Relaxed surfaces of CuTi3BiSr3O12 (R3c)

Miller indices refer to the conventional cell with roughly a = 11.1 Å, c = 13.6 Å. A slab's termination, or an adsorbate's site, needn't be the most stable one. Unless it was free, the lattice is the bulk crystal's, which may come from another functional.

A (10-10) slab (8 Bi, 8 Cu, 96 O, 24 Sr and 24 Ti atoms, net moment 2 μB), relaxed in r2SCAN with the first 80 atoms held:
160
Lattice="11.0777 0 0 0 13.556 0 0 0 27.8999" pbc="T T F"
O 4.309 1.07 9.645
O 6.769 7.848 9.645
O 9.757 1.198 9.685
O 1.32 7.976 9.685
Sr 2.793 3.454 10.303
Sr 8.294 3.452 10.284
Sr 2.784 10.23 10.284
Sr 8.285 10.232 10.303
Ti 2.643 0.058 10.35
Ti 8.416 0.059 10.389
O 0.208 3.328 10.374
O 5.722 3.369 10.379
Ti 2.662 6.837 10.389
Ti 8.435 6.836 10.35
O 5.356 10.147 10.379
O 10.87 10.106 10.374
O 9.721 5.637 10.92
O 1.357 12.415 10.92
O 4.265 5.7 10.96
O 6.813 12.478 10.96
O 1.527 5.645 11.228
O 9.551 12.423 11.228
O 6.996 5.693 11.271
O 4.081 12.471 11.271
Ti 5.56 4.581 11.762
Ti 5.518 11.359 11.762
O 2.59 1.188 11.877
Sr 5.546 1.193 11.923
O 8.117 1.171 11.887
Bi 0.002 1.69 11.891
Cu 0 4.62 11.903
O 2.961 7.949 11.887
Sr 5.532 7.971 11.923
O 8.487 7.966 11.877
Bi 11.075 8.468 11.891
Cu 0 11.398 11.903
O 9.652 3.319 12.491
O 1.426 10.097 12.491
O 4.05 3.429 12.557
O 7.027 10.207 12.557
O 1.23 3.326 12.84
O 9.848 10.104 12.84
O 6.859 3.454 12.881
O 4.219 10.232 12.881
Ti 2.896 2.314 13.546
Sr 2.746 5.71 13.498
Sr 8.323 5.708 13.48
Ti 8.182 9.092 13.546
Sr 2.755 12.486 13.48
Sr 8.332 12.488 13.498
Ti 8.201 2.315 13.585
O 5.331 5.584 13.57
O 10.895 5.625 13.575
Ti 2.877 9.093 13.585
O 0.183 12.403 13.575
O 5.747 12.362 13.57
O 4.182 1.115 14.116
O 6.896 7.893 14.116
O 9.804 1.178 14.155
O 1.274 7.956 14.155
O 7.066 1.123 14.424
O 4.012 7.901 14.424
O 1.458 1.171 14.467
O 9.62 7.949 14.467
Ti 0.021 0.059 14.958
Ti 11.057 6.837 14.958
Cu 5.538 0.098 15.099
O 2.948 3.443 15.073
O 8.5 3.427 15.083
Sr 11.071 3.449 15.118
Bi 5.536 3.946 15.086
Cu 5.539 6.876 15.099
Sr 0.007 10.227 15.118
O 2.578 10.205 15.083
O 8.129 10.221 15.073
Bi 5.541 10.724 15.086
O 6.964 5.575 15.687
O 4.113 12.353 15.687
O 1.489 5.685 15.753
O 9.589 12.463 15.753
O 3.054 5.529 5.993
O 8.437 5.606 6.01
O 8.023 12.307 5.992
O 2.642 12.383 6.009
Sr 2.882 1.031 7.047
Sr 8.136 0.963 6.984
Sr 2.939 7.741 6.985
Sr 8.197 7.809 7.048
O 5.406 0.843 7.203
O 10.761 0.94 7.239
O 5.672 7.621 7.203
O 0.315 7.719 7.241
Ti 2.801 4.441 7.301
Ti 8.242 4.477 7.296
Ti 8.276 11.22 7.301
Ti 2.836 11.255 7.295
O 6.924 3.237 7.504
O 1.303 3.328 7.541
O 4.154 10.014 7.505
O 9.775 10.108 7.544
O 4.058 3.272 7.905
O 7.02 10.05 7.905
O 9.702 3.529 7.984
O 1.375 10.307 7.984
Ti 11.06 2.192 8.409
Ti 0.017 8.973 8.411
Cu 5.579 2.312 8.562
Cu 5.498 9.09 8.562
O 2.564 5.637 8.693
O 8.036 5.671 8.704
O 3.042 12.449 8.703
O 8.512 12.416 8.693
Sr 0.027 5.657 8.797
Bi 5.56 6.195 8.814
Sr 11.05 12.434 8.798
Bi 5.516 12.973 8.815
O 6.99 1.043 9.301
O 1.512 1.128 9.272
O 4.087 7.82 9.3
O 9.564 7.906 9.274
O 4.355 5.562 16.075
O 6.741 12.369 16.081
O 1.262 12.504 16.062
O 9.828 5.845 16.232
Sr 8.278 1.274 16.637
O 5.303 1.091 16.748
Sr 2.7 1.225 16.659
Sr 2.906 8.045 16.675
O 10.838 1.013 16.847
O 0.541 7.739 16.84
O 5.714 7.895 16.77
Sr 8.293 8.003 16.754
Ti 2.663 4.647 16.922
Ti 8.381 11.417 16.855
Ti 2.631 11.451 16.927
Ti 8.274 4.638 16.977
O 1.303 3.404 17.332
O 9.737 10.299 17.354
O 6.88 3.378 17.46
O 4.186 10.255 17.483
O 1.413 10.195 17.625
O 9.638 3.559 17.657
O 4.004 3.469 17.842
O 7.043 10.302 17.837
Cu -0.001 9.113 17.977
Ti 5.454 2.354 18.063
O 2.582 5.945 18.145
Bi 11.006 6.038 18.084
Ti 5.57 9.194 18.068
O 2.96 12.713 18.125
O 8.627 12.796 18.145
Cu 11.014 2.437 18.214
O 7.933 5.859 18.183
Bi 10.798 12.863 18.222
Sr 5.435 12.657 18.339
Sr 5.419 5.922 18.427
O 9.991 7.886 18.657
O 10.94 1.155 19.408
O 5.656 1.295 19.401
O 5.274 8.149 19.405

A (10-10) slab (8 Bi, 8 Cu, 96 O, 24 Sr and 24 Ti atoms, net moment 2 μB), relaxed in r2SCAN with the first 44 atoms held:
160
Lattice="11.0777 0 0 0 13.556 0 0 0 27.8999" pbc="T T F"
O 10.94 1.155 5.992
O 5.656 1.295 5.999
O 5.274 8.149 5.995
O 9.991 7.886 6.743
Sr 5.419 5.922 6.973
Sr 5.435 12.657 7.061
Cu 11.014 2.437 7.186
O 7.933 5.859 7.217
Bi 10.798 12.863 7.178
Ti 5.454 2.354 7.337
O 2.582 5.945 7.255
Bi 11.006 6.038 7.316
Ti 5.57 9.194 7.332
O 2.96 12.713 7.275
O 8.627 12.796 7.254
Cu -0.001 9.113 7.423
O 4.004 3.469 7.558
O 7.043 10.302 7.563
O 9.638 3.559 7.743
O 1.413 10.195 7.775
O 6.88 3.378 7.94
O 4.186 10.255 7.917
O 9.737 10.299 8.046
O 1.303 3.404 8.068
Ti 8.274 4.638 8.422
Ti 2.663 4.647 8.478
Ti 8.381 11.417 8.544
Ti 2.631 11.451 8.473
O 10.838 1.013 8.553
O 0.541 7.739 8.56
O 5.714 7.895 8.63
Sr 8.293 8.003 8.645
O 5.303 1.091 8.652
Sr 2.7 1.225 8.741
Sr 2.906 8.045 8.725
Sr 8.278 1.274 8.763
O 9.828 5.845 9.168
O 4.355 5.562 9.325
O 6.741 12.369 9.319
O 1.262 12.504 9.338
O 1.489 5.685 9.647
O 9.589 12.463 9.647
O 6.964 5.575 9.713
O 4.113 12.353 9.713
Cu 5.513 0.11 10.305
O 3.011 3.438 10.313
O 8.509 3.479 10.326
Sr 11.066 3.509 10.281
Bi 5.503 3.968 10.327
Cu 5.568 6.878 10.291
O 2.59 10.212 10.322
O 8.094 10.241 10.287
Sr 0.01 10.318 10.32
Bi 5.514 10.765 10.326
Ti 11.074 0.039 10.454
Ti 0.027 6.847 10.461
O 9.665 8.024 10.83
O 1.424 1.222 10.909
O 7.034 1.171 10.971
O 4.045 7.92 10.988
O 9.756 1.199 11.153
O 1.314 7.951 11.234
O 4.133 1.087 11.305
O 6.943 7.877 11.28
Ti 2.868 2.356 11.811
Ti 8.228 2.358 11.769
O 5.328 5.588 11.802
O 10.843 5.658 11.812
Ti 2.863 9.12 11.778
Ti 8.208 9.141 11.783
O 5.763 12.377 11.801
Sr 2.762 5.72 11.882
Sr 8.298 5.721 11.882
O 0.174 12.454 11.866
Sr 2.747 12.497 11.886
Sr 8.327 12.513 11.895
O 1.28 3.398 12.541
O 4.207 10.261 12.535
O 6.895 3.476 12.572
O 9.804 10.156 12.552
O 4.102 3.407 12.842
O 6.996 10.19 12.826
O 9.69 3.317 12.909
O 1.398 10.106 12.909
Sr 5.565 1.21 13.425
Sr 5.528 7.989 13.419
O 8.141 1.174 13.483
Cu 0.026 4.631 13.5
O 2.966 7.977 13.504
O 8.529 7.986 13.54
Cu 11.05 11.407 13.524
O 2.547 1.224 13.576
Bi 0.017 1.716 13.585
Ti 5.583 4.556 13.644
Bi 11.072 8.493 13.592
Ti 5.5 11.342 13.637
O 6.994 5.746 14.083
O 4.079 12.516 14.08
O 1.506 5.697 14.165
O 9.56 12.444 14.198
O 4.249 5.725 14.395
O 6.826 12.507 14.396
O 9.711 5.626 14.514
O 1.366 12.406 14.532
Ti 2.663 0.072 15.03
Ti 8.415 0.113 14.984
O 0.31 3.353 15.034
Sr 8.317 3.412 15.049
Ti 2.671 6.888 14.978
Ti 8.419 6.851 15.012
O 10.785 10.127 15.047
Sr 2.869 3.431 15.064
O 5.74 3.458 15.09
Sr 2.768 10.19 15.057
O 5.341 10.227 15.07
Sr 8.219 10.207 15.054
O 9.816 1.256 15.63
O 1.279 8.035 15.641
O 4.376 1.054 15.719
O 6.71 7.836 15.716
O 7.047 1.098 16.081
O 4.039 7.864 16.094
O 9.545 7.902 16.148
O 1.539 1.116 16.173
Bi 5.545 6.182 16.549
Bi 5.543 12.959 16.55
Sr 0.039 5.692 16.596
Sr 11.037 12.466 16.613
O 2.561 5.649 16.697
O 7.942 5.668 16.671
O 3.154 12.443 16.679
O 8.508 12.445 16.712
Cu 5.612 2.314 16.85
Cu 5.476 9.087 16.848
Ti 0 2.22 17.004
Ti 0.005 9.004 16.997
O 9.712 3.573 17.331
O 1.377 10.348 17.344
O 4.058 3.255 17.474
O 7.025 10.034 17.467
O 1.305 3.32 17.904
O 9.778 10.111 17.891
O 6.93 3.22 17.968
O 4.157 9.995 17.966
O 10.681 0.976 18.147
Ti 2.809 4.441 18.078
Ti 8.246 4.479 18.062
O 0.38 7.752 18.141
Ti 8.268 11.221 18.08
Ti 2.844 11.255 18.071
O 5.435 0.827 18.176
O 5.659 7.604 18.176
Sr 8.173 7.807 18.34
Sr 2.923 1.03 18.352
Sr 2.972 7.73 18.447
Sr 8.099 0.949 18.461
O 8.509 5.606 19.339
O 2.585 12.384 19.347
O 3.086 5.504 19.399
O 7.992 12.273 19.41

A (10-10) slab with H added as an adsorbate (8 Bi, 8 Cu, 1 H, 96 O, 24 Sr and 24 Ti atoms, net moment 1 μB), relaxed in r2SCAN with the first 44 atoms held:
161
Lattice="11.0777 0 0 0 13.556 0 0 0 27.8999" pbc="T T F"
O 10.94 1.155 5.992
O 5.656 1.295 5.999
O 5.274 8.149 5.995
O 9.991 7.886 6.743
Sr 5.419 5.922 6.973
Sr 5.435 12.657 7.061
Cu 11.014 2.437 7.186
O 7.933 5.859 7.217
Bi 10.798 12.863 7.178
Ti 5.454 2.354 7.337
O 2.582 5.945 7.255
Bi 11.006 6.038 7.316
Ti 5.57 9.194 7.332
O 2.96 12.713 7.275
O 8.627 12.796 7.254
Cu -0.001 9.113 7.423
O 4.004 3.469 7.558
O 7.043 10.302 7.563
O 9.638 3.559 7.743
O 1.413 10.195 7.775
O 6.88 3.378 7.94
O 4.186 10.255 7.917
O 9.737 10.299 8.046
O 1.303 3.404 8.068
Ti 8.274 4.638 8.422
Ti 2.663 4.647 8.478
Ti 8.381 11.417 8.544
Ti 2.631 11.451 8.473
O 10.838 1.013 8.553
O 0.541 7.739 8.56
O 5.714 7.895 8.63
Sr 8.293 8.003 8.645
O 5.303 1.091 8.652
Sr 2.7 1.225 8.741
Sr 2.906 8.045 8.725
Sr 8.278 1.274 8.763
O 9.828 5.845 9.168
O 4.355 5.562 9.325
O 6.741 12.369 9.319
O 1.262 12.504 9.338
O 1.489 5.685 9.647
O 9.589 12.463 9.647
O 6.964 5.575 9.713
O 4.113 12.353 9.713
Cu 5.511 0.107 10.304
O 2.963 3.459 10.313
O 8.435 3.481 10.31
Sr 11.071 3.523 10.3
Bi 5.498 3.975 10.327
Cu 5.573 6.875 10.284
O 2.685 10.225 10.31
Sr 0.01 10.338 10.345
O 8.141 10.267 10.291
Bi 5.507 10.772 10.303
Ti 11.048 0.054 10.45
Ti 0.048 6.863 10.444
O 9.694 8.051 10.845
O 1.376 1.257 10.935
O 7.007 1.162 11.099
O 9.706 1.203 11.076
O 4.068 7.91 11.078
O 1.343 7.991 11.144
O 4.107 1.063 11.206
O 6.953 7.887 11.193
Ti 2.906 2.328 11.793
Ti 8.253 2.401 11.779
O 5.405 5.584 11.798
O 10.938 5.693 11.826
Ti 2.855 9.148 11.789
Ti 8.192 9.118 11.764
O 5.696 12.356 11.8
Sr 2.748 5.724 11.888
Sr 8.296 5.735 11.925
O 0.069 12.497 11.895
Sr 2.749 12.502 11.933
Sr 8.323 12.522 11.895
O 4.211 3.341 12.718
O 9.789 3.334 12.689
O 1.375 3.383 12.749
O 7.003 3.491 12.744
O 9.767 10.145 12.715
O 1.36 10.179 12.725
O 4.161 10.23 12.71
O 6.965 10.177 12.758
Sr 5.552 1.225 13.442
O 8.406 7.948 13.44
Sr 5.532 8.003 13.388
O 2.71 1.171 13.473
Cu 11.026 4.648 13.516
O 2.685 7.991 13.519
Bi 0.008 8.509 13.544
O 8.431 1.2 13.579
Bi 0.064 1.743 13.553
Ti 5.588 11.346 13.648
Cu 0.045 11.429 13.556
Ti 5.493 4.568 13.665
O 4.019 5.613 14.128
O 4.21 12.546 14.246
O 6.978 12.512 14.212
O 9.525 5.574 14.302
O 6.801 5.85 14.289
O 1.333 5.682 14.444
O 1.484 12.405 14.378
O 9.684 12.395 14.527
Ti 2.663 0.126 15.022
Ti 8.42 0.098 15.024
O 10.941 3.338 15.047
Ti 2.696 6.863 14.997
Ti 8.441 6.917 14.997
O 0.126 10.107 15.042
Sr 2.819 10.219 15.045
Sr 8.354 10.221 15.015
Sr 2.782 3.45 15.052
Sr 8.261 3.441 15.058
O 5.507 3.478 15.12
O 5.62 10.295 15.141
O 4.326 7.746 15.623
O 1.319 1.258 15.749
O 9.872 7.932 15.698
O 6.798 1.059 15.823
O 4.114 1.147 15.949
O 7.091 8.021 15.996
O 1.583 7.988 16.104
O 9.574 1.082 16.178
Bi 5.557 12.95 16.534
Sr 11.042 5.676 16.574
Bi 5.6 6.296 16.553
O 3.084 5.705 16.697
O 8.404 5.722 16.722
Sr 0.056 12.536 16.721
Cu 5.601 9.18 16.77
O 7.8 12.282 16.836
O 2.684 12.525 16.762
Cu 5.513 2.319 16.856
Ti 0.076 2.27 17.017
Ti 0.053 8.96 16.968
O 1.375 3.631 17.414
O 9.568 10.148 17.36
O 7.01 3.274 17.584
O 4.134 10.108 17.595
O 9.757 3.396 17.786
O 1.272 10.23 17.78
O 4.15 3.215 17.891
Ti 2.886 4.517 18.089
Ti 8.264 4.496 18.098
O 5.539 7.738 18.121
Ti 2.828 11.264 18.109
O 5.633 0.798 18.183
O 0.44 1.079 18.213
O 10.868 7.726 18.163
Ti 8.492 11.319 18.247
Sr 8.211 1.12 18.258
Sr 2.988 7.811 18.315
Sr 3.007 0.972 18.454
Sr 8.2 7.784 18.473
O 9.365 12.578 19.002
O 7.338 10.129 19.186
O 2.765 5.637 19.394
O 8.12 5.559 19.443
O 3.07 12.296 19.463
H 6.509 10.248 19.652

A (10-10) slab with H added as an adsorbate (8 Bi, 8 Cu, 1 H, 96 O, 24 Sr and 24 Ti atoms, net moment 1 μB), relaxed in r2SCAN with the first 44 atoms held:
161
Lattice="11.0777 0 0 0 13.556 0 0 0 27.8999" pbc="T T F"
O 10.94 1.155 5.992
O 5.656 1.295 5.999
O 5.274 8.149 5.995
O 9.991 7.886 6.743
Sr 5.419 5.922 6.973
Sr 5.435 12.657 7.061
Cu 11.014 2.437 7.186
O 7.933 5.859 7.217
Bi 10.798 12.863 7.178
Ti 5.454 2.354 7.337
O 2.582 5.945 7.255
Bi 11.006 6.038 7.316
Ti 5.57 9.194 7.332
O 2.96 12.713 7.275
O 8.627 12.796 7.254
Cu -0.001 9.113 7.423
O 4.004 3.469 7.558
O 7.043 10.302 7.563
O 9.638 3.559 7.743
O 1.413 10.195 7.775
O 6.88 3.378 7.94
O 4.186 10.255 7.917
O 9.737 10.299 8.046
O 1.303 3.404 8.068
Ti 8.274 4.638 8.422
Ti 2.663 4.647 8.478
Ti 8.381 11.417 8.544
Ti 2.631 11.451 8.473
O 10.838 1.013 8.553
O 0.541 7.739 8.56
O 5.714 7.895 8.63
Sr 8.293 8.003 8.645
O 5.303 1.091 8.652
Sr 2.7 1.225 8.741
Sr 2.906 8.045 8.725
Sr 8.278 1.274 8.763
O 9.828 5.845 9.168
O 4.355 5.562 9.325
O 6.741 12.369 9.319
O 1.262 12.504 9.338
O 1.489 5.685 9.647
O 9.589 12.463 9.647
O 6.964 5.575 9.713
O 4.113 12.353 9.713
Cu 5.505 0.113 10.311
O 3.023 3.438 10.302
O 8.497 3.481 10.321
Sr 11.058 3.513 10.28
Bi 5.515 3.966 10.326
Cu 5.569 6.879 10.291
O 2.611 10.223 10.32
O 8.084 10.241 10.286
Sr 0.02 10.326 10.318
Bi 5.507 10.762 10.323
Ti 11.073 0.047 10.451
Ti 0.037 6.854 10.457
O 9.673 8.031 10.819
O 1.429 1.223 10.897
O 7.042 1.15 10.958
O 4.046 7.914 10.979
O 9.756 1.214 11.138
O 1.325 7.964 11.213
O 4.139 1.101 11.328
O 6.955 7.875 11.28
Ti 2.856 2.389 11.805
Ti 8.21 2.35 11.763
O 5.324 5.592 11.817
Sr 8.336 5.717 11.838
O 10.869 5.688 11.835
Ti 2.875 9.126 11.781
Ti 8.217 9.15 11.776
O 5.746 12.364 11.828
Sr 2.763 5.731 11.861
O 0.163 12.475 11.88
Sr 2.732 12.496 11.867
Sr 8.33 12.52 11.904
O 1.286 3.408 12.499
O 6.837 3.428 12.527
O 4.245 10.223 12.532
O 9.802 10.162 12.53
O 7.009 10.182 12.847
O 9.689 3.35 12.899
O 4.067 3.445 12.872
O 1.408 10.116 12.882
Sr 5.561 1.236 13.438
Sr 5.529 7.993 13.384
O 8.147 1.187 13.462
Cu 0.055 4.633 13.53
O 2.971 7.974 13.5
O 8.599 7.954 13.535
Bi 0.004 8.484 13.544
Cu 11.032 11.416 13.539
O 2.513 1.203 13.57
Bi 11.055 1.7 13.554
Ti 5.62 4.581 13.638
Ti 5.49 11.368 13.643
O 7.116 5.629 14.007
O 4.003 12.407 14.081
O 1.612 5.671 14.162
O 9.51 12.435 14.21
O 6.768 12.564 14.399
O 4.379 5.837 14.496
O 9.797 5.614 14.614
O 1.342 12.378 14.587
Ti 2.66 0.094 14.997
Ti 8.375 0.169 15.01
O 0.371 3.306 14.989
Sr 8.348 3.463 15.044
Ti 8.43 6.833 14.996
Ti 2.659 6.919 14.998
O 10.754 10.097 15.014
Sr 2.74 10.231 15.048
Sr 8.236 10.234 15.017
Sr 2.869 3.48 15.057
O 5.744 3.486 15.101
O 5.355 10.218 15.125
O 9.877 1.243 15.559
O 6.767 7.682 15.572
O 1.239 8.039 15.598
O 4.285 0.922 15.673
O 7.132 1.261 16.081
O 1.554 1.064 16.211
O 9.528 7.876 16.205
O 3.972 8.16 16.168
Bi 5.585 6.186 16.574
Sr 10.978 12.569 16.6
O 7.737 5.536 16.74
O 2.58 5.773 16.717
Cu 5.462 9.152 16.71
O 8.464 12.503 16.702
Bi 5.535 13.014 16.652
Cu 5.677 2.414 16.791
Sr 0.009 5.791 16.804
Ti 11.051 9.051 16.941
Ti 0.003 2.257 16.963
O 3.343 12.353 16.998
O 9.749 3.607 17.176
O 1.323 10.454 17.233
O 4.159 3.395 17.443
O 6.909 10.105 17.357
O 1.381 3.347 17.836
O 9.691 10.14 17.839
O 5.648 7.874 18.049
Ti 8.188 11.264 18.027
O 10.592 1.08 18.132
Ti 2.858 4.52 18.051
O 0.476 7.923 18.143
O 5.482 0.959 18.155
Sr 3.01 1.225 18.209
Ti 8.487 4.541 18.196
Sr 8.2 7.912 18.3
Ti 2.542 11.311 18.293
Sr 8.037 1.059 18.63
Sr 3.012 7.803 18.569
O 7.459 3.366 18.969
O 9.264 5.894 19.011
O 3.502 10.141 19.063
O 1.763 12.762 19.267
O 3.129 5.517 19.421
O 7.955 12.242 19.414
H 1.213 12.773 20.051

A (10-10) slab with H added as an adsorbate (8 Bi, 8 Cu, 1 H, 96 O, 24 Sr and 24 Ti atoms, net moment 1 μB), relaxed in r2SCAN with the first 44 atoms held:
161
Lattice="11.0777 0 0 0 13.556 0 0 0 27.8999" pbc="T T F"
O 10.94 1.155 5.992
O 5.656 1.295 5.999
O 5.274 8.149 5.995
O 9.991 7.886 6.743
Sr 5.419 5.922 6.973
Sr 5.435 12.657 7.061
Cu 11.014 2.437 7.186
O 7.933 5.859 7.217
Bi 10.798 12.863 7.178
Ti 5.454 2.354 7.337
O 2.582 5.945 7.255
Bi 11.006 6.038 7.316
Ti 5.57 9.194 7.332
O 2.96 12.713 7.275
O 8.627 12.796 7.254
Cu -0.001 9.113 7.423
O 4.004 3.469 7.558
O 7.043 10.302 7.563
O 9.638 3.559 7.743
O 1.413 10.195 7.775
O 6.88 3.378 7.94
O 4.186 10.255 7.917
O 9.737 10.299 8.046
O 1.303 3.404 8.068
Ti 8.274 4.638 8.422
Ti 2.663 4.647 8.478
Ti 8.381 11.417 8.544
Ti 2.631 11.451 8.473
O 10.838 1.013 8.553
O 0.541 7.739 8.56
O 5.714 7.895 8.63
Sr 8.293 8.003 8.645
O 5.303 1.091 8.652
Sr 2.7 1.225 8.741
Sr 2.906 8.045 8.725
Sr 8.278 1.274 8.763
O 9.828 5.845 9.168
O 4.355 5.562 9.325
O 6.741 12.369 9.319
O 1.262 12.504 9.338
O 1.489 5.685 9.647
O 9.589 12.463 9.647
O 6.964 5.575 9.713
O 4.113 12.353 9.713
Cu 5.502 0.11 10.301
O 2.952 3.469 10.316
O 8.406 3.486 10.314
Sr 11.069 3.53 10.305
Bi 5.504 3.979 10.328
Cu 5.577 6.879 10.283
O 2.72 10.227 10.295
O 8.148 10.272 10.287
Sr 11.076 10.346 10.345
Bi 5.512 10.77 10.307
Ti 11.044 0.059 10.444
Ti 0.057 6.868 10.447
O 1.371 1.265 10.939
O 9.71 8.056 10.855
O 9.697 1.22 11.043
O 6.994 1.169 11.123
O 4.082 7.916 11.11
O 1.371 7.988 11.111
O 4.089 1.073 11.179
O 6.977 7.874 11.151
Ti 2.892 2.329 11.793
Ti 8.258 2.407 11.793
O 5.429 5.59 11.812
O 10.967 5.714 11.847
Ti 8.185 9.119 11.766
Ti 2.849 9.176 11.78
O 5.663 12.354 11.814
Sr 2.754 5.725 11.858
Sr 8.304 5.739 11.913
O 0.042 12.519 11.901
Sr 2.749 12.52 11.948
Sr 8.342 12.527 11.884
O 9.79 3.363 12.649
O 1.328 10.183 12.633
O 4.229 3.347 12.695
O 6.898 10.135 12.7
O 9.724 10.147 12.745
O 1.37 3.399 12.762
O 7.009 3.498 12.793
O 4.12 10.237 12.76
Sr 5.548 1.219 13.4
O 8.321 7.934 13.436
Sr 5.552 8.013 13.369
O 2.756 1.191 13.477
Bi 0.02 1.707 13.547
Cu 11.018 4.643 13.537
O 2.59 7.983 13.546
Bi 0.009 8.513 13.514
O 8.516 1.191 13.564
Cu 0.083 11.443 13.569
Ti 5.46 4.564 13.663
Ti 5.628 11.377 13.655
O 3.964 5.594 14.116
O 7.097 12.407 14.107
O 9.477 5.584 14.283
O 1.59 12.397 14.306
O 4.315 12.602 14.312
O 6.726 5.894 14.379
O 1.305 5.637 14.555
O 9.778 12.42 14.586
Ti 8.427 0.081 15.044
O 10.869 3.316 15.021
Sr 2.726 3.47 15.022
Ti 2.668 6.866 14.981
Ti 8.458 6.918 15.001
O 0.269 10.07 15.005
Sr 2.838 10.259 15.015
Sr 8.378 10.251 15.012
Ti 2.678 0.182 15.056
Sr 8.251 3.421 15.071
O 5.446 3.525 15.156
O 5.677 10.271 15.17
O 6.774 0.965 15.614
O 4.311 7.691 15.604
O 9.872 7.985 15.623
O 1.201 1.215 15.666
O 3.955 1.305 16.041
O 7.073 8.162 16.066
O 9.519 1.143 16.217
O 1.572 7.859 16.188
Bi 5.588 6.237 16.523
Bi 5.622 13.002 16.611
O 8.412 5.81 16.729
Sr 11.033 5.784 16.736
Cu 5.636 9.18 16.718
Cu 5.489 2.383 16.765
O 7.78 12.376 16.775
O 2.642 12.538 16.76
Sr 0.042 12.571 16.786
O 3.39 5.526 16.879
Ti 0.008 2.271 16.969
Ti 0.003 9.048 16.956
O 9.749 10.384 17.202
O 1.453 3.576 17.277
O 4.179 10.092 17.391
O 6.945 3.375 17.54
O 9.769 3.475 17.781
O 1.407 10.142 17.808
O 5.487 7.875 18.033
O 5.635 0.958 18.131
Ti 8.223 4.551 18.077
O 10.636 7.882 18.15
Ti 2.902 11.26 18.052
O 0.446 1.138 18.193
Sr 2.925 7.934 18.228
Ti 8.504 11.348 18.228
Sr 8.192 1.145 18.348
Ti 2.614 4.591 18.251
Sr 3.005 0.968 18.53
Sr 8.088 7.898 18.612
O 1.811 5.882 19.033
O 7.461 10.186 18.994
O 9.277 12.685 19.063
O 3.717 3.342 19.188
O 7.926 5.554 19.441
O 3.106 12.257 19.429
H 4.537 3.483 19.669
